Relaxed structures from a DFT study of a vacancy of Al next to interstitial H in AlN (P63mc)

They can include metastable forms, forms that only their symmetry keeps from distorting, and reference structures, such as a clean host or a free molecule. Many lattices were held, and may come from another functional. Learned potentials proposed many of the starting structures, and made any amorphous part.

A supercell with the defect (79 Al, 1 H and 80 N atoms, charge +1, net moment 3 μB), relaxed in HSE06:
160
Lattice="-12.4285 0 0 6.2142 -5.3817 9.9579 -1.5536 13.4542 0" pbc="T T T"
Al -12.428 1.794 0
Al -9.311 1.804 0.001
Al -6.216 1.795 0.002
Al -3.116 1.802 0.001
Al -7.766 4.487 0.001
Al -4.667 4.473 0.001
Al -1.551 4.472 -0.001
Al -12.426 7.137 0.009
Al -3.106 7.107 0.022
Al -9.319 7.173 -0.001
Al -6.216 7.174 0
Al -10.846 9.882 0.011
Al -4.714 9.901 0.024
Al -12.37 12.59 0.024
Al -9.313 12.561 0
Al -6.227 12.566 0.001
Al -3.164 12.589 0.026
N -10.868 -0.895 1.905
N -7.769 -0.9 1.899
N -4.66 -0.898 1.901
N -1.561 -0.894 1.907
N -9.319 1.794 1.901
N -6.214 1.792 1.902
N -3.109 1.794 1.9
N -0.001 1.79 1.899
N -10.874 4.48 1.9
N -7.766 4.485 1.904
N -4.662 4.481 1.901
N -1.554 4.485 1.899
N -9.32 7.176 1.901
N -6.212 7.177 1.902
N -3.105 7.167 1.904
N 0.001 7.169 1.899
N -10.871 9.867 1.9
N -7.768 9.868 1.896
N -4.666 9.872 1.906
N -1.552 9.865 2.159
Al -10.872 0.908 2.493
Al -7.765 0.895 2.488
Al -4.661 0.897 2.491
Al -1.558 0.91 2.496
Al -9.319 3.588 2.488
Al -6.215 3.584 2.49
Al -3.107 3.587 2.49
Al -0.001 3.586 2.486
Al -10.869 6.27 2.486
Al -7.767 6.278 2.488
Al -4.667 6.268 2.491
Al -1.55 6.272 2.501
Al -3.161 8.938 2.514
Al 0.055 8.937 2.518
Al -9.312 8.969 2.49
Al -6.225 8.969 2.493
Al -10.868 11.66 2.503
Al -7.768 11.662 2.492
Al -4.667 11.665 2.508
Al -1.554 11.723 2.515
N -9.322 -1.794 4.396
N -6.213 -1.794 4.391
N -3.107 -1.793 4.399
N -0.001 -1.787 4.404
N -7.766 0.893 4.386
N -4.659 0.896 4.39
N -1.554 0.898 4.392
N 1.551 0.895 4.388
N -9.322 3.587 4.393
N -6.214 3.587 4.394
N -3.107 3.587 4.389
N -0.004 3.585 4.385
N -7.767 6.281 4.392
N -4.657 6.278 4.387
N -1.553 6.278 4.395
N 1.549 6.281 4.382
N -9.321 8.975 4.386
N -6.214 8.975 4.388
N -3.113 8.966 4.403
N 0.006 8.966 4.406
Al -7.765 -0.898 4.981
Al -4.663 -0.896 4.983
Al -1.56 -0.891 4.992
Al 1.559 -0.894 4.989
Al -9.32 1.785 4.965
Al -6.213 1.788 4.972
Al -3.108 1.794 4.98
Al -0.001 1.794 4.98
Al -7.768 4.484 4.964
Al -4.657 4.484 4.973
Al -1.554 4.481 4.979
Al 1.546 4.486 4.963
Al -9.328 7.18 4.963
Al -6.208 7.18 4.966
Al -3.106 7.167 4.988
Al -0.001 7.168 4.989
Al -7.768 9.868 4.981
Al -4.667 9.871 4.99
Al -1.554 9.867 4.985
Al 1.56 9.871 4.99
N -6.214 -3.592 6.881
N -3.106 -3.587 6.884
N -0.001 -3.588 6.881
N 3.106 -3.587 6.884
N -7.767 -0.901 6.881
N -4.661 -0.9 6.882
N -1.554 -0.896 6.886
N 1.553 -0.899 6.883
N -6.214 1.79 6.875
N -3.107 1.793 6.881
N 0.002 1.794 6.88
N 3.108 1.783 6.862
N -7.769 4.485 6.888
N -4.659 4.485 6.875
N -1.555 4.484 6.879
N 1.545 4.491 6.86
N -9.332 7.179 6.86
N -6.205 7.179 6.862
N -3.107 7.175 6.884
N -0.002 7.175 6.884
Al -6.21 3.584 7.429
Al 3.098 3.583 7.396
Al -7.769 6.289 7.397
Al -6.213 -1.796 7.468
Al -3.107 -1.792 7.471
Al -0.001 -1.794 7.471
Al 3.107 -1.793 7.47
Al -7.767 0.893 7.459
Al -4.658 0.893 7.465
Al -1.553 0.899 7.471
Al 1.553 0.895 7.463
Al -3.106 3.586 7.462
Al -0.002 3.589 7.46
Al -4.66 6.279 7.461
Al -1.554 6.277 7.468
Al 1.551 6.28 7.459
Al -6.212 8.97 7.464
Al -3.107 8.97 7.47
Al -0.002 8.971 7.469
Al 3.105 8.97 7.464
N 2.893 3.463 9.283
N -6.153 3.55 9.344
N -7.768 6.529 9.283
N -4.653 -4.473 9.367
N -1.553 -4.485 9.371
N 1.551 -4.482 9.37
N 4.654 -4.474 9.367
N -6.212 -1.796 9.37
N -3.104 -1.79 9.371
N -0.003 -1.796 9.37
N 3.106 -1.791 9.37
N -4.659 0.896 9.368
N -1.553 0.899 9.371
N 1.547 0.886 9.367
N 4.664 0.89 9.366
N -3.11 3.586 9.366
N -0.011 3.588 9.365
N -4.656 6.278 9.368
N -1.555 6.278 9.369
N 1.546 6.284 9.367
H -6.999 4.034 9.661
Al -4.658 -0.902 9.956
Al -1.562 4.487 9.956

A supercell with the defect (79 Al, 1 H and 80 N atoms, charge +1, net moment 1 μB), relaxed in HSE06:
160
Lattice="-12.4285 0 0 6.2142 -5.3817 9.9579 -1.5536 13.4542 0" pbc="T T T"
Al -12.428 1.794 0
Al -9.311 1.804 0.001
Al -6.216 1.795 0.002
Al -3.116 1.802 0.001
Al -7.766 4.487 0.001
Al -4.667 4.473 0.001
Al -1.551 4.472 -0.001
Al -12.425 7.136 0.008
Al -3.105 7.107 0.024
Al -9.318 7.173 -0.001
Al -6.215 7.175 0
Al -10.846 9.882 0.01
Al -4.714 9.901 0.025
Al -12.37 12.59 0.025
Al -9.313 12.561 0
Al -6.227 12.566 0.001
Al -3.165 12.589 0.027
N -10.868 -0.894 1.906
N -7.769 -0.9 1.899
N -4.661 -0.898 1.901
N -1.562 -0.892 1.908
N -9.319 1.794 1.901
N -6.214 1.792 1.902
N -3.109 1.795 1.899
N -0.001 1.79 1.899
N -10.874 4.481 1.9
N -7.766 4.485 1.904
N -4.662 4.481 1.901
N -1.554 4.485 1.899
N -9.32 7.176 1.901
N -6.212 7.177 1.902
N -3.106 7.166 1.905
N 0.001 7.169 1.898
N -10.871 9.867 1.899
N -7.769 9.868 1.896
N -4.668 9.872 1.906
N -1.556 9.868 2.145
Al -10.872 0.909 2.493
Al -7.765 0.895 2.488
Al -4.661 0.898 2.491
Al -1.558 0.911 2.497
Al -9.319 3.588 2.488
Al -6.215 3.584 2.49
Al -3.107 3.588 2.49
Al -0.001 3.586 2.487
Al -10.868 6.27 2.486
Al -7.767 6.278 2.488
Al -4.668 6.268 2.492
Al -1.55 6.272 2.501
Al -3.162 8.938 2.511
Al 0.054 8.938 2.512
Al -9.313 8.969 2.49
Al -6.226 8.969 2.493
Al -10.868 11.661 2.502
Al -7.768 11.662 2.492
Al -4.668 11.666 2.508
Al -1.555 11.724 2.512
N -9.321 -1.794 4.395
N -6.214 -1.794 4.391
N -3.107 -1.792 4.399
N -0.001 -1.787 4.401
N -7.766 0.893 4.386
N -4.659 0.896 4.39
N -1.554 0.898 4.393
N 1.551 0.896 4.388
N -9.322 3.588 4.393
N -6.214 3.587 4.394
N -3.106 3.587 4.389
N -0.003 3.586 4.385
N -7.768 6.281 4.393
N -4.658 6.278 4.387
N -1.553 6.278 4.394
N 1.549 6.281 4.382
N -9.322 8.974 4.386
N -6.215 8.974 4.388
N -3.113 8.967 4.401
N 0.003 8.968 4.401
Al -7.765 -0.898 4.981
Al -4.663 -0.896 4.983
Al -1.56 -0.891 4.991
Al 1.559 -0.894 4.988
Al -9.32 1.786 4.966
Al -6.213 1.788 4.972
Al -3.108 1.794 4.98
Al -0.001 1.794 4.98
Al -7.767 4.484 4.965
Al -4.657 4.484 4.973
Al -1.554 4.481 4.979
Al 1.546 4.486 4.964
Al -9.328 7.18 4.965
Al -6.208 7.18 4.967
Al -3.107 7.168 4.987
Al -0.001 7.169 4.987
Al -7.768 9.868 4.981
Al -4.667 9.871 4.989
Al -1.555 9.867 4.984
Al 1.559 9.871 4.988
N -6.214 -3.592 6.881
N -3.106 -3.587 6.884
N -0.001 -3.588 6.88
N 3.106 -3.588 6.883
N -7.767 -0.901 6.881
N -4.661 -0.9 6.882
N -1.553 -0.896 6.885
N 1.553 -0.899 6.883
N -6.213 1.789 6.874
N -3.107 1.793 6.881
N 0.002 1.794 6.881
N 3.109 1.784 6.863
N -7.767 4.484 6.888
N -4.658 4.485 6.874
N -1.554 4.485 6.878
N 1.546 4.491 6.862
N -9.331 7.178 6.862
N -6.206 7.178 6.864
N -3.107 7.175 6.883
N -0.002 7.176 6.883
Al -6.208 3.583 7.429
Al 3.1 3.584 7.399
Al -7.769 6.286 7.4
Al -6.213 -1.796 7.468
Al -3.106 -1.792 7.471
Al -0.001 -1.794 7.471
Al 3.107 -1.794 7.469
Al -7.767 0.892 7.459
Al -4.658 0.893 7.464
Al -1.552 0.899 7.471
Al 1.553 0.895 7.464
Al -3.105 3.586 7.462
Al -0.001 3.589 7.461
Al -4.659 6.279 7.461
Al -1.554 6.278 7.467
Al 1.551 6.28 7.459
Al -6.212 8.97 7.464
Al -3.107 8.97 7.47
Al -0.002 8.971 7.469
Al 3.105 8.97 7.464
N -6.15 3.548 9.343
N 2.898 3.466 9.289
N -7.768 6.524 9.29
N -4.653 -4.474 9.367
N -1.553 -4.485 9.371
N 1.551 -4.482 9.37
N 4.654 -4.474 9.366
N -6.212 -1.796 9.37
N -3.104 -1.79 9.371
N -0.003 -1.796 9.37
N 3.106 -1.791 9.369
N -4.657 0.894 9.368
N -1.552 0.899 9.371
N 1.548 0.886 9.367
N 4.664 0.89 9.366
N -3.109 3.586 9.365
N -0.01 3.588 9.365
N -4.655 6.278 9.368
N -1.555 6.278 9.368
N 1.545 6.284 9.367
H -6.997 4.027 9.661
Al -4.657 -0.902 9.956
Al -1.562 4.487 9.956
